Relaxed structures from a DFT study of Zr on Ru's site at the coherent twin boundary on (111) in Ru (Fm-3m)

They can include metastable forms and reference structures, such as a clean host or a free molecule. Learned potentials proposed many of the starting structures, and made any amorphous part.

A guest at one site (Ru191Zr), relaxed in r2SCAN:
192
Lattice="8.0305 -4.6364 0 0 9.2729 0 0 0 34.8831" pbc="T T T"
Ru 4.015 -2.318 0.041
Ru 6.653 -2.25 0.041
Zr 0 0 0.041
Ru 2.756 0 0.041
Ru 5.354 0 0.041
Ru 6.653 2.25 0.041
Ru 4.015 2.318 0.041
Ru 1.378 2.387 0.041
Ru 0 4.636 0.041
Ru 2.677 4.636 0.041
Ru 5.275 4.636 0.041
Ru 1.378 6.886 0.041
Ru 5.381 -3.107 2.216
Ru 4.007 -0.783 2.244
Ru 6.705 -0.775 2.244
Ru 2.65 1.53 2.216
Ru 5.349 1.557 2.244
Ru 1.326 3.862 2.244
Ru 4.023 3.854 2.244
Ru 0 6.213 2.216
Ru 2.682 6.194 2.244
Ru 1.382 -0.798 2.314
Ru 0 1.596 2.314
Ru 6.648 3.838 2.314
Ru 6.697 -3.867 4.418
Ru 2.691 -1.554 4.416
Ru 5.356 -1.541 4.416
Ru 1.334 0.77 4.418
Ru 4.018 0.768 4.416
Ru 6.687 0.772 4.416
Ru 0 3.107 4.416
Ru 2.675 3.096 4.416
Ru 5.34 3.083 4.416
Ru 1.344 5.409 4.416
Ru 4.012 5.405 4.416
Ru 0 7.733 4.418
Ru 4.018 -2.32 6.635
Ru 6.69 -2.317 6.646
Ru 0 0 6.641
Ru 2.679 0.001 6.646
Ru 5.354 0 6.624
Ru 1.341 2.32 6.646
Ru 4.013 2.317 6.635
Ru 6.692 2.315 6.646
Ru 0 4.639 6.635
Ru 2.677 4.636 6.624
Ru 5.351 4.638 6.646
Ru 1.339 6.952 6.646
Ru 5.354 -3.091 8.777
Ru 1.339 -0.773 8.776
Ru 4.017 -0.773 8.773
Ru 6.692 -0.771 8.773
Ru 0 1.546 8.776
Ru 2.677 1.545 8.777
Ru 5.353 1.544 8.773
Ru 1.339 3.865 8.773
Ru 4.014 3.864 8.773
Ru 6.692 3.864 8.776
Ru 0 6.182 8.777
Ru 2.678 6.181 8.773
Ru 4.013 -2.317 10.908
Ru 6.693 -2.317 10.91
Ru 0 0 10.911
Ru 2.677 -0.001 10.91
Ru 5.354 0 10.905
Ru 1.338 2.319 10.91
Ru 4.018 2.32 10.908
Ru 6.691 2.319 10.91
Ru 0 4.634 10.908
Ru 2.677 4.636 10.905
Ru 5.353 4.635 10.91
Ru 1.34 6.955 10.91
Ru 6.692 -3.863 13.131
Ru 2.676 -1.545 13.132
Ru 5.353 -1.546 13.131
Ru 1.339 0.773 13.131
Ru 4.015 0.774 13.131
Ru 6.693 0.772 13.131
Ru 0 3.09 13.132
Ru 2.678 3.091 13.131
Ru 5.354 3.091 13.132
Ru 1.338 5.409 13.131
Ru 4.015 5.41 13.131
Ru 0 7.727 13.131
Ru 5.353 -3.091 15.294
Ru 1.338 -0.773 15.295
Ru 4.015 -0.773 15.294
Ru 6.692 -0.773 15.294
Ru 0 1.545 15.295
Ru 2.677 1.546 15.294
Ru 5.354 1.545 15.294
Ru 1.339 3.864 15.294
Ru 4.015 3.864 15.294
Ru 6.692 3.864 15.295
Ru 0 6.182 15.294
Ru 2.677 6.182 15.294
Ru 4.015 -2.318 17.482
Ru 6.692 -2.318 17.482
Ru 0 0 17.482
Ru 2.677 0 17.482
Ru 5.354 0 17.482
Ru 1.338 2.318 17.482
Ru 4.015 2.318 17.482
Ru 6.692 2.318 17.482
Ru 0 4.636 17.482
Ru 2.677 4.636 17.482
Ru 5.354 4.636 17.482
Ru 1.338 6.955 17.482
Ru 6.692 -3.864 19.67
Ru 2.677 -1.546 19.671
Ru 5.354 -1.545 19.67
Ru 1.338 0.773 19.67
Ru 4.015 0.773 19.67
Ru 6.692 0.773 19.67
Ru 0 3.091 19.671
Ru 2.677 3.091 19.67
Ru 5.353 3.091 19.671
Ru 1.339 5.409 19.67
Ru 4.015 5.409 19.67
Ru 0 7.728 19.67
Ru 5.354 -3.091 21.833
Ru 1.339 -0.773 21.834
Ru 4.015 -0.774 21.833
Ru 6.693 -0.772 21.833
Ru 0 1.546 21.834
Ru 2.676 1.545 21.833
Ru 5.353 1.546 21.833
Ru 1.338 3.864 21.833
Ru 4.015 3.863 21.833
Ru 6.692 3.863 21.834
Ru 0 6.182 21.833
Ru 2.678 6.182 21.833
Ru 4.018 -2.32 24.056
Ru 6.691 -2.319 24.055
Ru 0 0 24.053
Ru 2.677 0.001 24.055
Ru 5.354 0 24.06
Ru 1.34 2.318 24.055
Ru 4.013 2.317 24.056
Ru 6.693 2.317 24.055
Ru 0 4.639 24.056
Ru 2.677 4.636 24.06
Ru 5.353 4.638 24.055
Ru 1.338 6.954 24.055
Ru 6.692 -3.864 26.189
Ru 2.677 -1.545 26.188
Ru 5.353 -1.544 26.192
Ru 1.339 0.773 26.189
Ru 4.017 0.773 26.192
Ru 6.692 0.771 26.192
Ru 0 3.091 26.188
Ru 2.678 3.092 26.192
Ru 5.354 3.091 26.188
Ru 1.339 5.408 26.192
Ru 4.014 5.409 26.192
Ru 0 7.727 26.189
Ru 4.013 -2.317 28.33
Ru 6.692 -2.315 28.319
Ru 0 0 28.324
Ru 2.679 -0.001 28.319
Ru 5.354 0 28.341
Ru 1.339 2.321 28.319
Ru 4.018 2.32 28.33
Ru 6.69 2.317 28.319
Ru 0 4.633 28.33
Ru 2.677 4.636 28.341
Ru 5.351 4.635 28.319
Ru 1.341 6.953 28.319
Ru 5.34 -3.083 30.549
Ru 1.334 -0.77 30.547
Ru 4.018 -0.768 30.549
Ru 6.687 -0.772 30.549
Ru 0 1.54 30.547
Ru 5.356 1.541 30.549
Ru 2.691 1.554 30.549
Ru 1.344 3.864 30.549
Ru 4.012 3.868 30.549
Ru 6.697 3.867 30.547
Ru 0 6.166 30.549
Ru 2.675 6.177 30.549
Ru 6.648 -3.838 32.651
Ru 5.349 -1.557 32.721
Ru 2.65 -1.53 32.748
Ru 1.382 0.798 32.651
Ru 4.007 0.783 32.721
Ru 6.705 0.775 32.721
Ru 0 3.06 32.748
Ru 2.682 3.079 32.721
Ru 5.381 3.107 32.748
Ru 1.326 5.411 32.721
Ru 4.023 5.419 32.721
Ru 0 7.677 32.651
